Relaxed structures: Sr2Ni3

Films of Sr2Ni3 with (100) faces were cut to different thicknesses. Each has the bulk's composition, and bare surfaces. The in-plane lattice was held at the bulk's, and all atoms relaxed.

Sr2Ni3 (Immm), relaxed in r2SCAN (our DFT code):
{"group": "Immm", "cell": {"a": 4.202, "b": 5.209, "c": 9.28}, "sites": [["Ni", "2b", 0, 0.5, 0.5], ["Ni", "4g", 0, 0.2272, 0], ["Sr", "4i", 0, 0, 0.3102]]}

Sr2Ni3 (Immm), relaxed in BLYP (SIESTA):
{"group": "Immm", "cell": {"a": 4.301, "b": 5.325, "c": 9.463}, "sites": [["Ni", "2b", 0, 0.5, 0.5], ["Ni", "4g", 0, 0.2303, 0], ["Sr", "4i", 0, 0, 0.311]]}

The (100) surface of Sr2Ni3 (Immm), 4.2 Å film, relaxed in r2SCAN (our DFT code):
10
Lattice="5.2093 0 0 0 9.2798 0 0 0 15.1011" pbc="T T F"
Sr 2.605 2.127 6.159
Sr 2.605 7.153 6.159
Ni 0 0 6.39
Ni 1.133 4.64 7.061
Ni 4.076 4.64 7.061
Ni 1.472 0 8.04
Ni 3.738 0 8.04
Ni 2.605 4.64 8.711
Sr 0 2.513 8.942
Sr 0 6.766 8.942

The (100) surface of Sr2Ni3 (Immm), 4.2 Å film, relaxed in PBEsol (our DFT code):
10
Lattice="5.0498 0 0 0 9.1749 0 0 0 15.1011" pbc="T T F"
Sr 2.525 2.061 6.154
Sr 2.525 7.114 6.154
Ni 0 0 6.299
Ni 1.152 4.587 7.049
Ni 3.897 4.587 7.049
Ni 1.373 0 8.052
Ni 3.677 0 8.052
Ni 2.525 4.587 8.802
Sr 0 2.526 8.947
Sr 0 6.649 8.947

The (100) surface of Sr2Ni3 (Immm), 4.2 Å film, relaxed in BLYP (SIESTA):
10
Lattice="5.3239 0 0 0 9.4632 0 0 0 15.1011" pbc="T T F"
Sr 2.662 2.123 6.21
Sr 2.662 7.34 6.21
Ni 0 0 6.464
Ni 1.134 4.732 6.973
Ni 4.19 4.732 6.973
Ni 1.528 0 8.128
Ni 3.796 0 8.128
Ni 2.662 4.732 8.637
Sr 0 2.608 8.891
Sr 0 6.855 8.891

The (100) surface of Sr2Ni3 (Immm), 6.3 Å film, relaxed in r2SCAN (our DFT code):
15
Lattice="5.2093 0 0 0 9.2798 0 0 0 17.2021" pbc="T T F"
Sr 2.605 1.985 6.125
Sr 2.605 7.294 6.125
Ni 1.299 4.64 6.706
Ni 3.911 4.64 6.706
Ni 0 0 6.956
Ni 1.51 0 8.601
Ni 3.7 0 8.601
Sr 0 2.746 8.601
Ni 2.605 4.64 8.601
Sr 0 6.533 8.601
Ni 0 0 10.246
Ni 1.299 4.64 10.496
Ni 3.911 4.64 10.496
Sr 2.605 1.985 11.077
Sr 2.605 7.294 11.077

The (100) surface of Sr2Ni3 (Immm), 6.3 Å film, relaxed in PBEsol (our DFT code):
15
Lattice="5.0498 0 0 0 9.1749 0 0 0 17.2021" pbc="T T F"
Sr 2.525 1.947 6.126
Sr 2.525 7.228 6.126
Ni 1.252 4.587 6.681
Ni 3.798 4.587 6.681
Ni 0 0 6.843
Ni 1.41 0 8.601
Ni 3.64 0 8.601
Sr 0 2.719 8.601
Ni 2.525 4.587 8.601
Sr 0 6.456 8.601
Ni 0 0 10.359
Ni 1.252 4.587 10.521
Ni 3.798 4.587 10.521
Sr 2.525 1.947 11.076
Sr 2.525 7.228 11.076

The (100) surface of Sr2Ni3 (Immm), 6.3 Å film, relaxed in BLYP (SIESTA):
15
Lattice="5.3239 0 0 0 9.4632 0 0 0 17.2021" pbc="T T F"
Sr 2.662 1.998 6.191
Sr 2.662 7.465 6.191
Ni 1.326 4.732 6.657
Ni 3.998 4.732 6.657
Ni 0 0 6.919
Ni 1.547 0 8.601
Ni 3.777 0 8.601
Sr 0 2.831 8.601
Ni 2.662 4.732 8.601
Sr 0 6.632 8.601
Ni 0 0 10.283
Ni 1.326 4.732 10.545
Ni 3.998 4.732 10.545
Sr 2.662 1.998 11.011
Sr 2.662 7.465 11.011

The (100) surface of Sr2Ni3 (Immm), 8.4 Å film, relaxed in r2SCAN (our DFT code):
20
Lattice="5.2093 0 0 0 9.2798 0 0 0 19.3032" pbc="T T F"
Sr 2.605 1.947 6.087
Sr 2.605 7.333 6.087
Ni 0 0 6.776
Ni 1.372 4.64 6.839
Ni 3.837 4.64 6.839
Ni 1.433 0 8.532
Ni 3.776 0 8.532
Sr 0 2.754 8.569
Sr 0 6.526 8.569
Ni 2.605 4.64 8.828
Ni 0 0 10.475
Sr 2.605 1.886 10.735
Sr 2.605 7.394 10.735
Ni 1.171 4.64 10.772
Ni 4.038 4.64 10.772
Ni 1.232 0 12.464
Ni 3.977 0 12.464
Ni 2.605 4.64 12.527
Sr 0 2.693 13.216
Sr 0 6.587 13.216

The (100) surface of Sr2Ni3 (Immm), 8.4 Å film, relaxed in PBEsol (our DFT code):
20
Lattice="5.0498 0 0 0 9.1749 0 0 0 19.3032" pbc="T T F"
Sr 2.525 1.909 6.1
Sr 2.525 7.266 6.1
Ni 0 0 6.688
Ni 1.283 4.587 6.767
Ni 3.766 4.587 6.767
Ni 1.328 0 8.547
Ni 3.722 0 8.547
Sr 0 2.743 8.574
Sr 0 6.432 8.574
Ni 2.525 4.587 8.752
Ni 0 0 10.551
Sr 2.525 1.844 10.729
Sr 2.525 7.331 10.729
Ni 1.197 4.587 10.756
Ni 3.853 4.587 10.756
Ni 1.241 0 12.537
Ni 3.808 0 12.537
Ni 2.525 4.587 12.615
Sr 0 2.678 13.203
Sr 0 6.497 13.203

The (100) surface of Sr2Ni3 (Immm), 8.4 Å film, relaxed in BLYP (SIESTA):
20
Lattice="5.3239 0 0 0 9.4632 0 0 0 19.3032" pbc="T T F"
Sr 2.662 1.946 6.141
Sr 2.662 7.517 6.141
Ni 0 0 6.686
Ni 1.391 4.732 6.753
Ni 3.933 4.732 6.753
Ni 1.458 0 8.493
Ni 3.866 0 8.493
Sr 0 2.84 8.552
Sr 0 6.623 8.552
Ni 2.662 4.732 8.788
Ni 0 0 10.515
Sr 2.662 1.892 10.751
Ni 1.204 4.732 10.811
Ni 4.12 4.732 10.811
Sr 2.662 7.572 10.751
Ni 1.271 0 12.551
Ni 4.053 0 12.551
Ni 2.662 4.732 12.617
Sr 0 2.786 13.163
Sr 0 6.677 13.163
